Relaxed structures: Ba3Co on amorphous SiO2

The learned potential PET-MAD made the oxide and the electrode by melting and quenching. DFT then relaxed the atoms toward forces of 0.1 eV/Å.

A periodic stack of oxide and electrode (Ba18Co6O68Si34), relaxed in r2SCAN:
126
Lattice="10.5 0 0 0 10.5 0 0 0 24.9823" pbc="T T T"
O 4.974 0.085 0.005
O 8.311 3.713 0.343
O 1.796 6.103 0.289
Si 2.148 7.703 0.312
O 3.719 8.174 0.354
O 6.324 8.365 0.546
O 8.775 9.439 0.549
Si 2.737 2.935 0.784
Si 4.922 9.179 0.806
O 6.373 2.029 1.085
Si 7.724 8.513 1.35
Si 7.756 2.752 1.546
O 2.149 1.682 1.62
O 1.485 8.499 1.563
O 8.509 7.101 1.692
O 3.267 4.042 1.838
O 8.83 1.607 2.016
O 4.86 9.597 2.379
O 7.353 3.692 2.82
O 7.305 9.022 2.839
O 10.328 9.908 2.948
Si 1.304 9.18 3.025
Si 1.929 1.508 3.214
Si 8.65 6.725 3.247
Si 9.614 0.87 3.255
Si 3.4 4.066 3.439
O 2.264 10.436 3.506
O 0.4 1.814 3.642
Si 5.868 9.253 3.625
O 9.577 5.442 3.779
O 4.94 4.205 3.858
O 7.185 6.5 3.938
O 2.862 2.604 3.997
O 2.552 5.343 3.959
O 1.749 7.972 4.048
Si 6.401 3.552 4.132
O 9.462 7.722 4.32
O 5.015 8.085 4.391
O 8.68 0.761 4.547
O 6.319 2.055 4.629
O 6.245 10.213 4.837
Si 2.183 6.636 4.858
Si 9.878 6.348 5.155
O 6.939 4.403 5.428
Si 7.296 0.912 5.532
Si 7.151 6 5.483
O 0.855 6.236 5.76
O 3.368 6.832 5.939
Si 4.746 7.741 5.966
O 8.637 6.142 6.217
O 6.039 6.758 6.366
Ba 4.492 1.041 6.72
O 4.612 8.883 7.045
Ba 10.109 0.676 7.195
Co 7.376 1.019 7.684
Ba 7.693 3.824 8.174
Ba 7.171 8.649 8.52
Ba 2.558 4.893 8.706
Ba 3.225 9.398 9.405
Co 6.317 0.509 9.751
Co 8.357 1.326 9.952
Ba 10.291 2.313 10.929
Ba 5.469 2.599 11.174
Co 5.49 9.579 11.217
Ba 5.225 7.183 12.052
Ba 0.111 6.997 12.341
Ba 8.079 10.259 12.729
Ba 3.52 0.189 13.408
Ba 7.94 4.539 14.5
Ba 2.048 4.308 14.894
Co 9.13 7.223 15.087
Co 0.192 5.805 15.38
Ba 6.958 8.477 16.115
Ba 1.587 8.436 16.276
Ba 9.828 1.554 17.754
Ba 9.731 6.259 18.169
O 3.398 9.843 18.644
O 0.904 8.251 18.831
O 7.72 0.479 18.902
O 3.263 2.191 18.915
O 4.631 4.65 18.976
O 4.924 7.448 19.035
Si 8.139 9.22 19.294
O 1.276 0.407 19.503
Si 2.879 0.699 19.475
Si 4.5 8.974 19.513
O 5.76 2.365 19.651
Si 4.351 3.183 19.684
O 5.551 10.21 19.671
Si 6.554 0.977 19.906
Si 4.859 6.015 19.879
Si 0.609 9.379 19.896
O 9.553 9.776 19.993
O 7.272 8.761 20.689
O 6.185 5.73 20.834
O 3.576 6.058 20.886
O 3.522 0.736 20.981
O 3.881 8.711 20.994
O 3.781 3.515 21.188
O 7.302 1.183 21.352
O 1.081 9.044 21.422
Si 3.537 4.899 22.034
Si 3.962 10.01 21.974
Si 6.746 8.849 22.208
Si 6.197 5.899 22.492
O 5.524 9.952 22.465
O 8.452 3.181 22.712
O 6.066 7.481 22.718
Si 7.517 1.856 22.802
O 2.142 4.998 22.84
O 4.837 5.149 23.006
Si 1.314 9.382 22.968
O 8.096 9.049 23.074
O 2.799 10.07 23.107
O 7.508 5.423 23.335
O 6.058 2.112 23.462
O 0.03 10.165 23.593
Si 8.63 4.344 23.846
O 8.3 0.955 23.895
O 10.135 5.001 23.873
O 1.454 8.069 23.883
Si 8.973 10.006 24.02
Si 1.245 4.973 24.206
Si 5.363 1.653 24.855
O 3.978 2.48 24.862
O 1.538 3.537 24.888

A periodic stack of oxide and electrode (Ba18Co6O68Si34), relaxed in r2SCAN:
126
Lattice="10.5 0 0 0 10.5 0 0 0 25.9276" pbc="T T T"
O 3.582 0.655 0.007
O 1.277 6.342 0.046
O 2.644 4.045 0.371
O 5.199 9.159 0.756
Si 6.576 8.351 0.967
O 9.987 8.154 1.066
Si 4.204 10.32 1.227
Si 0.443 6.877 1.343
O 7.74 9.408 1.351
O 1.561 1.892 1.742
Si 2.45 3.262 1.781
O 10.067 5.585 1.834
O 9.916 0.229 1.912
O 2.925 9.558 1.871
Si 9.21 9.264 1.988
O 6.406 7.22 2.118
O 5.032 0.833 2.187
O 1.418 7.418 2.534
Si 0.19 1.492 2.562
O 9.889 2.938 2.626
O 3.831 3.061 2.587
O 1.639 4.29 2.765
Si 0.008 4.426 2.876
O 3.901 7.25 2.899
Si 2.703 8.336 2.898
Si 4.713 1.883 3.379
Si 5.46 7.447 3.451
O 9.069 8.702 3.514
O 5.626 9.016 3.818
O 0.52 1.009 4.072
O 5.857 2.787 4.081
O 2.567 9.056 4.342
O 3.623 1.142 4.364
O 10.337 5.004 4.358
O 7.732 4.707 4.74
O 5.551 6.464 4.68
Ba 3.543 4.978 4.802
Si 8.883 8.549 5.122
Si 6.12 10.039 5.061
Si 3.199 10.297 5.21
Si 6.579 3.62 5.414
Si 9.096 5.312 5.354
Si 0.364 0.514 5.61
O 9.081 6.96 5.574
O 7.399 8.934 5.714
O 9.969 9.63 5.758
O 4.514 9.8 6.036
O 1.902 0.231 6.14
O 7.679 2.541 6.136
O 10.181 1.721 6.443
O 9.445 4.427 6.689
Si 9.066 2.831 6.975
Ba 6.271 6.76 7.289
O 8.809 2.559 8.52
Ba 8.327 10.248 8.533
Ba 3.649 9.917 8.812
Ba 6.193 2.879 8.882
Ba 2.795 5.629 9.567
Co 4.725 7.066 9.937
Co 6.15 8.593 10.254
Co 6.462 0.266 10.542
Ba 9.925 2.609 11.013
Ba 10.226 8.673 11.437
Co 8.385 0.553 11.8
Ba 7.052 6.053 11.943
Co 7.24 9.221 12.12
Ba 4.236 8.7 12.723
Ba 5.778 1.911 12.923
Ba 1.832 5.692 13.802
Ba 8.11 9.093 14.65
Ba 1.229 0.718 14.954
Co 2.875 8.104 15.789
Ba 8.916 3.438 16.217
Ba 4.979 6.034 16.679
Ba 4.682 10.24 16.998
O 0.287 1.816 17.155
Ba 1.005 7.421 17.281
Si 0.646 1.884 18.704
O 2.275 2.151 18.953
Si 10.103 4.672 19.031
O 8.341 4.645 19.102
O 0.283 0.437 19.427
O 4.737 1.159 19.434
O 5.824 5.918 19.422
O 10.393 3.088 19.502
Si 3.588 2.356 19.82
O 4.207 3.852 19.833
O 10.429 8.256 19.852
Si 7.356 5.506 20.031
O 10.462 5.622 20.43
O 8.166 6.831 20.508
Si 0.082 9.781 20.505
Si 5.086 4.98 20.614
Si 9.777 7.031 20.782
Si 4.658 0.602 21
O 6.578 4.598 21.204
O 3.988 9.638 21.164
O 3.54 1.774 21.369
O 9.195 9.912 21.37
O 1.357 9.743 21.513
O 4.148 5.67 21.722
O 6.04 0.699 21.823
Si 2.748 9.315 22.195
O 9.928 7.615 22.316
O 2.751 7.736 22.539
Si 9.017 8.934 22.678
O 10.219 1.976 22.941
O 7.551 8.303 22.919
Si 3.773 6.575 23.025
Si 6.159 0.78 23.455
O 3.026 10.162 23.541
O 5.132 7.291 23.551
O 7.632 1.361 23.844
O 4.851 1.63 23.93
O 9.428 9.949 23.897
Si 9.241 1.082 23.963
Si 6.351 8.255 24.002
O 5.913 9.815 24.1
O 2.156 2.007 24.222
Si 0.631 2.536 24.22
O 3.041 5.646 24.151
Si 3.402 0.997 24.38
O 0.792 4.143 24.471
Si 1.943 5.06 25.207
O 10.061 1.752 25.251
O 6.891 7.718 25.431

A periodic stack of oxide and electrode (Ba18Co6O68Si34), relaxed in r2SCAN:
126
Lattice="10.5 0 0 0 10.5 0 0 0 25.3615" pbc="T T T"
O 1.729 5.754 0.006
Si 0.584 6.892 0.183
O 0.897 2.28 0.251
Si 1.696 9.749 0.325
O 1.29 8.243 0.715
Si 4.288 3.135 0.926
O 4.118 4.782 0.878
O 9.961 6.472 1.25
O 6.308 8.761 1.185
O 1.796 0.233 1.602
Si 1.579 1.855 1.689
O 5.59 2.521 1.651
O 3.007 2.587 1.708
O 8.674 8.674 2.184
O 7.17 0.454 2.48
Si 9.377 7.26 2.534
Si 7.162 9.299 2.499
Si 5.973 1.519 2.907
O 0.713 2.324 2.933
O 4.753 0.527 3.313
O 8.372 6.206 3.266
O 0.156 7.513 3.515
O 6.692 8.743 3.912
O 6.424 2.495 4.135
O 9.816 4.143 4.213
Si 10.397 2.596 4.331
O 9.311 1.517 4.629
Si 8.776 5.303 4.565
Si 4.373 0.262 4.947
O 3.354 1.595 5.033
O 3.149 9.485 5.039
Ba 5.329 6.955 5.058
Si 0.317 7.352 5.104
O 7.401 4.791 5.24
O 0.993 2.693 5.555
Si 6.478 3.327 5.625
O 9.513 6.438 5.579
O 1.634 6.53 5.582
Ba 7.766 0.089 5.716
O 4.975 4.164 5.716
O 0.527 8.858 5.739
Si 2.285 1.952 6.152
Si 2.022 9.45 6.213
O 1.86 0.465 6.835
Si 2.157 6.641 7.146
O 2.941 3.047 7.206
O 3.546 5.784 7.158
Si 4.29 4.194 7.267
O 2.462 8.286 7.332
Ba 8.829 5.65 8.296
O 1.112 6.169 8.258
Ba 1.616 3.764 9.444
Ba 6.076 2.608 9.552
Ba 5.154 6.258 9.88
Ba 0.94 8.423 10.113
Ba 7.366 9.341 10.151
Co 7.541 4.913 11.347
Co 8.584 6.825 11.271
Ba 9.16 1.973 11.887
Co 8.878 8.651 12.379
Co 7.055 3.481 12.894
Ba 4.489 10.364 12.87
Ba 4.178 3.834 13.107
Ba 10.44 5.856 13.152
Co 7.623 10.21 13.313
Ba 6.703 6.8 13.734
Co 6.651 1.592 13.927
Ba 0.237 10.212 14.566
Ba 8.142 3.263 15.922
Ba 7.373 9.864 16.272
O 9.579 0.9 16.619
Ba 4.402 1.99 16.874
Si 9.851 1.178 18.161
O 10.306 2.789 18.347
O 0.507 0.143 18.727
Si 6.985 1.789 18.872
O 5.831 0.473 19.047
O 8.488 1.008 19.046
O 0.722 7.865 18.955
O 1.067 5.117 19.134
Si 0.234 3.756 19.561
Si 0.538 9.336 19.686
Si 1.189 6.585 19.86
Ba 6.59 4.985 20.002
O 4.386 9.032 20.312
O 2.69 6.972 20.399
O 9.599 9.27 20.381
Si 5.571 10.13 20.416
O 9.466 4.331 20.495
O 6.928 2.377 20.583
O 1.112 2.829 20.562
O 1.788 9.425 20.735
O 6.956 9.367 20.778
Si 3.057 8.444 21.044
O 0.218 6.5 21.179
Si 8.429 9.414 21.449
O 5.168 0.713 21.572
Si 9.969 5.21 21.818
Si 6.076 2.021 21.917
Si 1.262 2.924 22.173
O 8.642 0.239 22.334
O 5.26 3.405 22.256
O 8.507 8.14 22.408
O 2.813 2.881 22.512
O 0.532 4.309 22.634
O 3.32 8.285 22.63
O 8.711 5.638 22.75
O 0.599 1.708 22.958
O 6.815 1.727 23.319
Si 4.028 3.511 23.328
Si 8.766 7.082 23.567
Si 8.026 0.76 23.745
O 3.687 5.047 23.671
O 5.496 8.851 23.993
Si 3.925 8.52 24.12
O 10.274 7.153 24.156
Si 0.173 1.388 24.483
O 9.087 1.644 24.56
O 4.31 2.708 24.701
O 7.607 7.337 24.671
O 7.671 10.002 24.673
O 0.532 10.327 24.713
O 3.103 9.693 24.867
Si 6.761 8.713 25.001
Si 3.339 5.691 25.129
O 3.869 7.202 25.06

A periodic stack of oxide and electrode (Ba18Co6O68Si34), relaxed in r2SCAN:
126
Lattice="10.5 0 0 0 10.5 0 0 0 24.9466" pbc="T T T"
Si 2.189 2.775 0.01
Si 8.066 4.525 0.324
O 4.117 9.268 0.278
O 6.742 5.465 0.392
O 0.816 3.356 0.67
O 9.402 5.273 0.853
Si 5.266 5.911 0.903
O 8.82 9.448 0.935
O 3.344 2.726 1.118
O 7.891 3.24 1.301
O 1.394 5.818 1.425
Si 0.268 4.659 1.454
O 5.227 7.338 1.693
Si 4.138 8.546 1.753
O 4.72 4.8 1.931
O 2.67 7.984 2.094
O 5.676 2.358 2.26
Si 4.334 3.267 2.264
O 0.002 7.861 2.323
Si 9.649 9.246 2.309
Si 1.41 7.075 2.459
O 0.135 10.484 2.582
Si 7.18 2.786 2.675
O 4.491 9.617 2.9
O 0.014 4.324 3.04
O 8.054 1.643 3.44
O 8.508 9.272 3.475
O 3.654 3.248 3.727
O 7.05 4.009 3.77
O 1.844 1.4 3.876
O 1.558 6.316 3.926
O 7.938 6.725 3.909
Si 0.785 0.176 4.082
Si 0.7 4.979 4.354
Si 7.686 8.279 4.406
Si 4.98 9.841 4.42
O 5.526 0.861 4.588
Si 2.555 2.572 4.712
O 6.185 8.759 4.666
O 1.238 9.315 4.707
Si 8.696 1.515 4.947
O 10.112 0.842 5.034
O 1.549 3.832 5.119
Si 7.346 3.875 5.355
O 10.066 5.627 5.365
Si 8.606 6.339 5.37
O 8.749 3.054 5.527
O 3.891 9.738 5.617
O 8.453 7.911 5.872
O 7.647 0.782 5.985
Si 6.111 1.357 6.022
O 3.19 1.93 6.056
O 6.171 3.004 6.071
O 7.585 5.293 6.099
Ba 1.882 7.918 6.651
Si 3.527 0.411 6.873
O 5.184 0.869 7.24
Ba 4.162 3.782 8.262
Ba 9.824 4.468 8.37
Ba 8.667 8.784 8.545
Co 10.168 7.132 9.316
Ba 1.719 0.265 10.448
Ba 6.598 1.646 10.607
Co 4.879 3.918 11.052
Ba 6.803 5.983 11.129
Ba 2.172 5.766 11.221
Co 3.607 2.279 11.557
Ba 9.44 8.774 13.073
Co 2.541 1.487 13.23
Ba 4.6 10.074 13.254
Ba 10.318 2.663 13.58
Co 1.439 10.373 14.04
Ba 4.535 3.685 14.099
Ba 2.194 7.634 15.238
Co 0.049 9.71 15.528
Ba 6.109 7.194 15.985
Ba 8.47 0.452 17.041
Ba 2.391 0.955 17.017
Ba 9.878 6.469 17.367
O 7.424 5.832 17.588
Si 3.977 4.776 17.93
O 2.909 3.376 18.375
O 5.436 4.372 18.745
Si 6.975 4.916 18.817
O 8.175 3.717 18.92
O 0.334 4.25 19.123
O 2.808 5.611 19.138
Si 1.985 4.218 19.429
O 1.823 0.302 19.591
O 10.005 1.787 19.586
Si 9.551 3.348 19.721
O 9.127 7.393 19.933
Ba 3.209 8.361 19.879
Si 0.073 8.275 20.067
O 7.043 5.8 20.211
Si 0.485 0.653 20.366
O 10.043 9.811 20.526
O 2.017 3.676 20.967
Si 7.991 6.862 20.959
O 9.221 3.674 21.263
O 7.159 8.162 21.497
O 0.73 7.665 21.551
O 0.738 1.266 21.892
O 2.928 5.681 22.234
O 8.695 6.118 22.215
Si 1.931 4.403 22.402
Si 9.317 4.657 22.533
O 5.452 9.967 22.728
O 0.411 4.787 22.835
Si 6.852 9.058 22.795
O 3.898 7.957 22.852
Si 0.873 8.147 23.083
O 1.635 9.59 23.052
Si 1.035 0.571 23.318
O 8.024 9.984 23.332
Si 3.215 6.63 23.497
O 2.591 3.67 23.673
O 8.438 4.058 23.761
O 9.962 8.327 23.839
Si 4.801 8.909 23.812
O 1.768 7.146 24.003
O 6.245 8.133 24.023
O 10.188 0.459 24.204
O 2.053 1.312 24.313
Si 9.235 9.682 24.347
O 4.193 6.032 24.623

A periodic stack of oxide and electrode (Ba18Co6O68Si34), relaxed in r2SCAN:
126
Lattice="10.5 0 0 0 10.5 0 0 0 25.2001" pbc="T T T"
O 6.017 4.437 0.343
Si 1.01 6.183 0.321
O 1.687 1.897 0.396
O 7.795 10.073 0.49
Si 0.747 3.234 0.594
O 4.859 8.352 0.799
O 1.276 4.711 0.966
O 1.194 9.845 0.961
O 0.577 7.287 1.45
Si 5.894 5.313 1.681
O 10.188 2.884 1.778
O 4.404 5.953 1.773
O 7.118 6.438 1.765
Si 1.306 8.624 2.023
Si 7.862 10.472 2.039
Si 4.27 7.552 2.074
O 6.818 1.223 2.268
O 9.391 0.374 2.435
O 2.802 8.143 2.387
O 9.125 5.022 2.801
O 7.439 9.242 3.046
O 6.416 4.625 3.103
Si 7.707 5.727 3.142
Si 9.86 3.651 3.16
O 5.192 7.682 3.417
O 0.606 9.206 3.412
Si 5.801 1.145 3.531
O 5.092 10.19 3.487
Si 10.455 0.201 3.643
O 1.118 1.336 3.861
O 4.639 2.208 3.87
Si 6.065 8.962 3.92
O 0.751 3.921 3.97
O 8.953 2.729 4.168
O 7.804 6.511 4.507
O 6.784 1.085 4.835
Si 1.285 2.668 4.86
O 9.582 0.293 5.049
Si 4.036 2.036 5.415
O 2.744 3.055 5.425
Si 9.252 1.859 5.527
O 6.313 8.736 5.486
Ba 9.585 7.815 5.796
O 3.587 0.624 5.911
Ba 5.75 6.057 6.006
O 0.197 2.424 6.08
Si 6.579 1.492 6.398
O 5.33 2.595 6.377
O 8.114 2.069 6.672
Si 6.943 9.05 7.167
O 6.241 0.223 7.316
Ba 3.755 9.652 7.875
Ba 3.525 3.724 9.169
Ba 9.699 3.548 9.413
Ba 7.824 7.667 9.827
Co 1.607 3.855 11.283
Ba 5.934 1.19 11.547
Ba 1.947 6.732 11.519
Ba 1.89 0.966 11.936
Co 3.279 3.555 12.64
Ba 5.942 4.784 12.776
Ba 8.816 9.956 13.719
Co 4.448 2.277 13.948
Ba 10.496 4.101 13.894
Co 6.505 1.5 14.462
Ba 4.966 8.938 14.703
Co 4.888 1.131 15.906
Co 6.869 10.416 16.078
Ba 2.277 1.104 16.402
Ba 5.043 3.997 16.67
Ba 8.554 2.058 16.817
Ba 9.261 8.193 17.471
Si 0.517 4.427 17.709
O 7.296 4.199 17.873
O 1.187 5.971 18.18
O 1.661 3.213 18.311
O 9.763 4.126 18.823
Si 8.208 4.583 19.117
Ba 6.28 9.956 19.157
O 2.332 0.777 19.318
O 2.187 8.357 19.336
O 8.386 6.166 19.453
Si 1.619 6.777 19.537
Si 9.858 0.456 19.62
Si 1.625 2.3 19.677
O 8.538 8.54 20.002
O 0.144 1.89 20.119
Si 1.934 9.83 20.095
O 2.811 5.837 20.188
O 0.258 6.95 20.39
O 8.4 0.669 20.48
O 7.501 3.99 20.49
Si 9.124 7.163 20.541
O 0.382 9.912 20.498
O 2.394 3.204 20.811
O 4.82 4.096 20.914
Si 3.251 4.556 21.118
O 2.915 9.918 21.394
Si 6.285 3.578 21.46
O 6.465 1.938 21.644
Si 7.92 1.208 21.914
O 8.874 6.693 22.084
O 9.027 2.233 22.499
O 2.974 5.142 22.627
O 2.299 7.827 22.734
O 6.41 4.187 22.947
Si 2.683 9.413 22.911
O 7.806 0.04 23.035
Si 3.055 6.547 23.427
Si 9.068 6.736 23.683
O 4.608 6.939 23.674
O 1.619 10.375 23.667
O 4.046 9.504 23.777
O 6.497 8.587 23.957
Si 9.347 2.356 24.067
O 8.993 8.306 24.135
Si 7.832 9.429 24.212
O 8.002 5.699 24.331
O 10.497 6.234 24.272
O 0.023 3.419 24.351
Si 7.138 4.333 24.372
Si 5 8.344 24.389
O 9.955 0.945 24.682
O 8 2.985 24.733
O 2.464 6.535 24.93
Si 1.005 0.502 25.031

A periodic stack of oxide and electrode (Ba18Co6O68Si34), relaxed in r2SCAN:
126
Lattice="10.5 0 0 0 10.5 0 0 0 24.2318" pbc="T T T"
Si 6.671 5.216 0.264
Si 3.875 6.159 0.345
O 5.555 9.842 0.523
O 9.273 3.153 0.586
O 8.106 10.379 0.648
Si 4.188 0.23 0.714
O 3.063 4.791 0.68
O 5.399 6.011 0.767
Si 0.368 7.348 0.848
O 9.253 7.432 0.779
O 0.756 5.81 1.137
O 2.97 9.744 1.081
O 3.297 7.207 1.41
O 7.721 5.273 1.504
O 1.169 3.21 1.587
Si 1.801 4.71 1.721
Si 10.132 2.808 1.933
Si 8.343 6.71 1.904
O 4.136 1.266 1.955
O 1.031 8.299 2.019
Si 2.65 8.507 2.035
Si 8.409 0.549 2.094
O 9.919 1.181 2.181
O 7.137 7.724 2.297
O 7.455 1.838 2.377
O 5.32 3.505 2.586
O 9.383 6.574 3.117
Si 4.334 2.303 3.158
O 9.7 3.643 3.235
Si 6.596 2.802 3.342
O 2.127 4.984 3.291
O 8.185 9.945 3.289
O 3.174 8.742 3.557
Si 7.207 8.658 3.607
O 3.063 2.717 4.025
O 5.766 9.225 4.047
O 5.56 1.763 4.173
O 7.378 3.782 4.312
Si 2.487 4.161 4.691
Si 9.233 6.85 4.696
Si 4.35 8.707 4.742
Si 9.038 3.682 4.788
O 7.816 7.739 4.819
Ba 1.149 9.705 5.168
O 9.058 5.351 5.338
O 4.663 7.24 5.33
O 10.387 7.65 5.392
O 3.694 4.919 5.504
O 1.341 3.842 5.755
O 3.922 9.798 5.83
Ba 6.228 0.482 6.408
Si 3.47 6.466 6.426
Ba 6.556 5.606 6.629
Ba 0.426 5.967 7.414
Ba 10.269 2.379 7.558
Ba 3.428 3.574 8.214
Co 3.846 6.27 8.635
Ba 3.351 9.046 8.633
Co 5.709 5.551 9.506
Co 7.858 5.661 9.671
Co 9.476 4.284 9.772
Ba 9.811 8.563 9.85
Co 2.141 6.408 10.131
Co 1.047 4.573 10.195
Ba 6.927 2.711 10.579
Ba 6.226 7.835 11.027
Ba 0.705 2.009 11.428
Ba 3.642 5 12.053
Ba 9.588 5.632 12.424
Ba 2.404 8.778 13.101
Ba 8.616 10.061 15.8
Ba 6.272 6.269 16.16
Ba 0.517 6.488 16.862
O 7.312 0.808 17.618
Ba 4.973 10.2 17.85
Si 7.923 8.085 18.373
O 9.561 1.85 18.487
O 6.807 6.756 18.739
O 1.876 1.954 18.833
Si 7.967 1.521 18.876
O 4.558 2.488 19.111
O 7.184 2.944 19.166
O 1.463 5.843 19.34
Si 0.336 2.05 19.442
O 5.502 4.864 19.839
Si 3.135 2.229 19.862
Si 5.792 3.278 19.894
O 8.015 8.65 19.985
O 0.213 3.565 20.091
O 5.668 9.886 20.104
Si 6.475 6.13 20.187
O 7.926 0.726 20.302
Si 1.437 4.547 20.446
O 3.291 7.314 20.54
O 0.312 0.917 20.566
O 2.754 3.626 20.602
Si 1.759 6.878 20.641
Si 7.129 9.825 20.709
O 3.37 0.999 20.869
O 7.833 5.525 20.859
O 0.87 8.164 20.978
O 5.732 7.136 21.241
O 5.72 2.811 21.447
O 1.46 5.619 21.675
Si 4.291 7.63 21.787
Si 0.33 0.615 22.139
O 9.279 7.275 22.139
Si 3.306 0.128 22.236
O 4.033 9.181 22.196
Si 8.578 5.859 22.259
Si 10.448 8.329 22.331
O 8.147 2.764 22.393
O 7.112 9.65 22.393
O 9.867 9.844 22.441
O 1.74 10.475 22.554
O 9.656 4.719 22.727
Si 6.593 2.696 22.792
O 0.08 2.039 22.879
O 3.831 6.71 23.054
Si 9.466 3.175 23.215
O 7.394 6.039 23.328
O 3.853 0.94 23.527
O 6.396 1.345 23.579
O 0.843 7.906 23.631
Si 6.839 10.331 23.833
O 6.216 3.808 23.896

A periodic stack of oxide and electrode (Ba18Co6O68Si34), relaxed in r2SCAN:
126
Lattice="10.5 0 0 0 10.5 0 0 0 25.9394" pbc="T T T"
O 2.507 7.205 0.159
O 7.032 7.395 0.34
Si 3.479 8.397 0.646
O 5.344 5.34 0.674
Si 5.115 3.783 1.046
O 7.325 9.971 1.035
O 9.294 3.786 1.099
O 6.6 3.131 1.167
Si 0.198 4.616 1.24
Si 5.942 6.707 1.311
O 1.481 3.678 1.549
O 4.717 7.751 1.481
O 2.675 9.405 1.615
Si 8.048 3.122 1.92
O 8.425 1.582 2.219
O 2.608 1.47 2.272
O 4.128 3.671 2.337
Si 7.845 0.083 2.428
Si 2.617 3.06 2.517
O 10.479 5.643 2.473
O 6.723 6.336 2.689
Si 2.413 10.456 2.798
O 8.985 9.583 2.964
O 7.807 3.958 3.294
O 0.939 10.273 3.418
O 6.612 0.122 3.481
Si 7.39 5.417 3.847
O 0.178 7.808 3.93
O 2.227 3.429 4.038
Si 10.331 6.242 3.958
Si 10.23 9.36 3.967
O 3.479 10.218 3.989
O 8.763 6.077 4.453
O 4.671 7.459 4.66
O 6.234 5.262 5
O 0.904 5.528 4.952
Si 6.555 0.27 5.095
Si 2.096 4.47 5.258
Si 3.714 0.259 5.483
O 5.159 1.007 5.504
O 3.555 5.165 5.538
Si 4.897 6.046 5.476
O 9.778 9.7 5.481
O 7.866 1.004 5.619
O 6.432 9.227 5.759
O 10.383 1.711 5.928
O 2.512 1.126 6.042
Si 5.064 8.355 5.994
Si 9.278 0.544 6.443
O 3.883 9.392 6.412
O 1.714 3.578 6.556
Si 1.274 1.99 6.701
O 5.269 6.948 6.884
Ba 8.43 8.222 7.669
O 1.217 1.635 8.245
Ba 2.195 9.719 8.984
Ba 2.582 3.486 9.472
Ba 9.677 1.465 10.076
Ba 5.35 6.519 10.173
Ba 0.273 6.481 11.012
Co 1.823 1.351 11.635
Ba 4.669 0.633 11.704
Co 1.12 9.849 11.889
Co 0.832 3.199 11.987
Ba 7.967 8.91 12.426
Co 0.059 8.503 13.181
Ba 8.01 4.282 13.334
Co 0.265 4.679 13.396
Ba 3.123 4.211 13.551
Ba 2.816 8.209 13.989
Ba 0.359 1.082 14.325
Co 0.109 6.627 14.251
Ba 5.373 0.993 15.939
Ba 8.768 8.095 16.251
Ba 0.286 4.782 16.581
O 9.247 6.333 18.076
Ba 8.743 1.588 18.2
Si 0.06 9.424 18.999
Ba 2.985 7.519 19.17
Si 9.809 6.493 19.543
O 0.288 7.838 19.614
O 1.581 10.28 19.591
O 0.765 2.413 19.652
O 0.218 5.095 19.825
O 9.525 10.048 20.229
Si 1.515 1.153 20.447
Ba 5.326 0.65 20.612
Si 0.236 3.684 20.583
O 8.714 6.551 20.743
O 9.215 3.195 20.909
O 2.889 1.903 21.03
O 2.29 6.67 21.32
O 6.707 2.789 21.599
Si 5.048 8.064 21.749
O 0.652 0.822 21.801
Si 9.788 10.436 21.777
O 1.127 3.637 21.936
O 3.61 4.456 21.896
O 6.733 7.959 21.863
Si 8.295 2.482 22.026
Si 7.766 6.743 22.035
Si 2.677 3.17 22.126
O 8.55 0.917 22.212
O 6.865 5.406 22.287
Si 3.154 5.994 22.441
O 4.765 9.47 22.718
Si 6.69 3.936 22.845
O 4.511 6.844 22.764
O 9.865 9.23 22.796
O 8.707 6.951 23.343
O 8.159 3.372 23.387
O 3.039 2.545 23.573
O 5.479 3.619 23.819
O 2.417 5.704 23.896
Si 9.666 8.108 23.936
O 5.036 1.011 24.278
O 0.613 7.56 24.328
Si 5.055 9.881 24.254
Si 4.44 2.502 24.385
O 6.546 9.388 24.598
Si 1.543 6.449 25.031
O 8.995 8.778 25.251
O 4.008 9.256 25.312
O 0.566 5.417 25.827
Si 7.482 8.877 25.8
O 4.242 2.953 25.906
